Relaxed point defects in HfZr3N (Pmn21)

Each is one defect in a periodic cell, named by the atoms that it adds and removes. Nearby atoms may have rearranged, and its site needn't be the most stable one. Unless it was free, the lattice is the bulk crystal's, which may come from another functional.

One interstitial N atom (Hf16N17Zr48), relaxed in r2SCAN with the lattice free:
81
Lattice="-6.5314 -0.013 10.3946 -0.0038 0.0111 -20.7915 -0.0111 -11.3235 10.4017" pbc="T T T"
Zr -0.01 -0.982 -18.223
Hf -0.011 -4.669 -15.591
Zr -1.649 -1.97 -15.613
N -0.021 -2.855 -14.322
Zr -0.015 -6.64 -13.035
Zr -1.643 -3.712 -13.008
Hf -3.292 -1.006 -12.995
N -3.277 -2.821 -11.722
Zr -1.649 -7.63 -10.409
Zr -3.268 -4.692 -10.436
Hf -0.017 -4.668 -10.384
Zr -4.91 -1.97 -10.408
Zr -1.654 -1.975 -10.401
N -0.014 -8.517 -9.126
Zr -1.64 -9.371 -7.812
Hf -3.274 -6.667 -7.796
Zr -4.907 -3.718 -7.813
Zr -1.64 -3.71 -7.808
Hf -3.278 -1.009 -7.783
Zr -0.012 -0.987 -7.836
N -3.27 -8.481 -6.526
N -3.272 -2.833 -6.519
Zr -3.272 -10.359 -5.247
Zr -4.901 -7.632 -5.21
Zr -1.64 -7.632 -5.215
Zr -3.271 -4.699 -5.233
Zr -4.901 -1.983 -5.207
Zr -1.646 -1.967 -5.211
N -0.018 -2.85 -3.918
Zr -4.913 -9.38 -2.613
Zr -1.651 -9.37 -2.627
Hf -3.271 -6.673 -2.593
Zr -0.02 -6.649 -2.647
Zr -4.917 -3.736 -2.621
Zr -1.652 -3.704 -2.615
Zr -6.502 -0.992 -2.646
Hf -3.348 -0.991 -2.555
Zr -0.007 -0.979 -2.639
N -3.272 -8.495 -1.326
N -3.285 -2.817 -1.324
N -4.904 -0.028 -1.32
Zr -3.282 -10.363 -0.035
Hf -6.53 -10.348 0.007
Zr -4.904 -7.642 -0.016
Zr -1.636 -7.635 -0.021
Zr -3.274 -4.696 -0.035
Hf -0.012 -4.681 0.005
Zr -1.638 -1.981 0.006
Zr -4.93 -1.915 -0.043
N -0.013 -8.519 1.273
N -6.531 -2.866 1.27
Zr -4.912 -9.38 2.589
Zr -1.639 -9.376 2.578
Zr -6.537 -6.659 2.557
Hf -3.281 -6.678 2.599
Zr -0.009 -6.651 2.561
Zr -4.909 -3.722 2.582
Zr -1.636 -3.721 2.587
Hf -3.279 -1.023 2.597
N -3.269 -8.489 3.869
N -3.273 -2.837 3.872
Zr -3.269 -10.354 5.163
Hf -6.535 -10.344 5.203
Zr -4.902 -7.641 5.188
Zr -1.635 -7.634 5.175
Hf -6.537 -4.683 5.204
Zr -3.28 -4.701 5.161
Zr -4.908 -1.982 5.182
N -6.529 -8.532 6.472
Zr -4.933 -9.449 7.819
Zr -1.636 -9.374 7.758
Hf -3.276 -6.684 7.795
Zr -4.913 -3.719 7.787
N -3.279 -8.504 9.067
Zr -3.323 -10.373 10.334
Hf -6.467 -10.359 10.392
Zr -4.905 -7.623 10.391
N -6.531 -2.877 11.671
Zr -4.903 -9.376 12.979
Hf -6.531 -10.348 15.587
N -6.529 -8.531 16.861
